Relaxed structures: R-3m Bi2Se3(0001) on Fm-3m Rb2SnCl6(111)

3 cells of Bi2Se3(0001) on 1 of Rb2SnCl6(111), with [1-100] along [10-1]; the film is strained by −1.4% and −1.4% in the plane and +1.5% along its normal. The learned potential PET-MAD placed the film on the substrate, for up to three pairs of terminations. DFT then relaxed up to 6 Å on each side of the interface, with the rest of the substrate held and the rest of the film rigid, and the same atoms of each slab alone.

The interface (18 Bi, 24 Cl, 8 Rb, 27 Se and 4 Sn atoms), relaxed in r2SCAN+rVV10:
81
Lattice="7.087 0 0 -3.5435 6.1376 0 0 0 64" pbc="T T F"
Cl 1.737 1.01 6.92
Cl 5.344 1.005 6.925
Cl 3.543 4.129 6.918
Rb 0 4.092 7.087
Sn 0.002 0 8.299
Cl -0.003 1.983 9.749
Cl -1.826 5.146 9.749
Cl 1.827 5.145 9.746
Rb 3.544 2.048 9.819
Rb 0 0 12.692
Cl 3.544 0.051 12.728
Cl 1.816 3.043 12.728
Cl 5.271 3.043 12.728
Sn 3.543 2.046 14.138
Cl 1.816 1.048 15.549
Cl 5.271 1.048 15.549
Cl 3.544 4.041 15.549
Rb 0 4.092 15.585
Rb 3.543 2.046 18.478
Cl 0 2.097 18.514
Cl -1.728 5.089 18.514
Cl 1.728 5.089 18.514
Sn 0 4.092 19.925
Cl -1.728 3.094 21.335
Cl 1.728 3.094 21.335
Cl 0 6.087 21.335
Rb 0 0 21.372
Rb 0.002 4.083 24.243
Cl 1.712 0.971 24.31
Cl 5.381 0.993 24.308
Cl 3.528 4.155 24.304
Sn 3.54 6.13 25.777
Rb 3.543 2.032 26.897
Cl 0.011 2.011 27.147
Cl -1.806 5.106 27.138
Cl 1.782 5.128 27.136
Se 3.54 2.034 30.349
Se 0 4.073 30.291
Se 3.539 6.126 30.309
Bi -1.16 2.034 31.882
Bi 2.344 4.103 31.88
Bi -1.199 6.098 31.878
Se 1.178 2.027 33.832
Se 4.718 4.078 33.835
Se 1.18 6.124 33.836
Bi 3.537 2.036 35.775
Bi -0.007 4.082 35.775
Bi 3.537 6.127 35.775
Se 5.898 2.036 37.363
Se 2.355 4.082 37.363
Se -1.189 6.128 37.363
Se 1.178 2.035 40.145
Se 4.721 4.081 40.145
Se 1.178 6.127 40.145
Bi 3.541 2.035 41.732
Bi -0.003 4.081 41.732
Bi 3.541 6.127 41.732
Se 5.901 2.034 43.694
Se 2.357 4.08 43.694
Se -1.187 6.126 43.694
Bi 1.175 2.036 45.657
Bi 4.718 4.082 45.657
Bi 1.175 6.127 45.657
Se 3.536 2.036 47.245
Se -0.008 4.082 47.245
Se 3.536 6.128 47.245
Se 5.902 2.035 50.027
Se 2.359 4.081 50.027
Se -1.185 6.127 50.027
Bi 1.178 2.035 51.614
Bi 4.722 4.081 51.614
Bi 1.178 6.127 51.614
Se 3.543 2.038 53.556
Se -0.001 4.084 53.556
Se 3.543 6.13 53.556
Bi 5.904 2.041 55.513
Bi 2.361 4.087 55.513
Bi -1.183 6.133 55.513
Se 1.18 2.042 57.082
Se 4.724 4.088 57.082
Se 1.18 6.134 57.082

The strained slab of R-3m Bi2Se3(0001) alone (18 Bi and 27 Se atoms), relaxed in r2SCAN+rVV10:
45
Lattice="7.087 0 0 -3.5435 6.1376 0 0 0 40.32" pbc="T T F"
Se 3.539 2.032 6.772
Se -0.005 4.078 6.772
Se 3.539 6.124 6.772
Bi 5.899 2.034 8.341
Bi 2.356 4.08 8.341
Bi -1.188 6.125 8.341
Se 1.177 2.034 10.299
Se 4.721 4.079 10.299
Se 1.177 6.125 10.299
Bi 3.537 2.036 12.241
Bi -0.007 4.082 12.241
Bi 3.537 6.127 12.241
Se 5.898 2.036 13.829
Se 2.355 4.082 13.829
Se -1.189 6.128 13.829
Se 1.178 2.035 16.611
Se 4.721 4.081 16.611
Se 1.178 6.127 16.611
Bi 3.541 2.035 18.198
Bi -0.003 4.081 18.198
Bi 3.541 6.127 18.198
Se 5.901 2.034 20.16
Se 2.357 4.08 20.16
Se -1.187 6.126 20.16
Bi 1.175 2.036 22.123
Bi 4.718 4.082 22.123
Bi 1.175 6.127 22.123
Se 3.536 2.036 23.711
Se -0.008 4.082 23.711
Se 3.536 6.128 23.711
Se 5.902 2.035 26.493
Se 2.359 4.081 26.493
Se -1.185 6.127 26.493
Bi 1.178 2.035 28.08
Bi 4.722 4.081 28.08
Bi 1.178 6.127 28.08
Se 3.543 2.038 30.022
Se -0.001 4.084 30.022
Se 3.543 6.13 30.022
Bi 5.904 2.041 31.979
Bi 2.361 4.087 31.979
Bi -1.183 6.133 31.979
Se 1.18 2.042 33.548
Se 4.724 4.088 33.548
Se 1.18 6.134 33.548
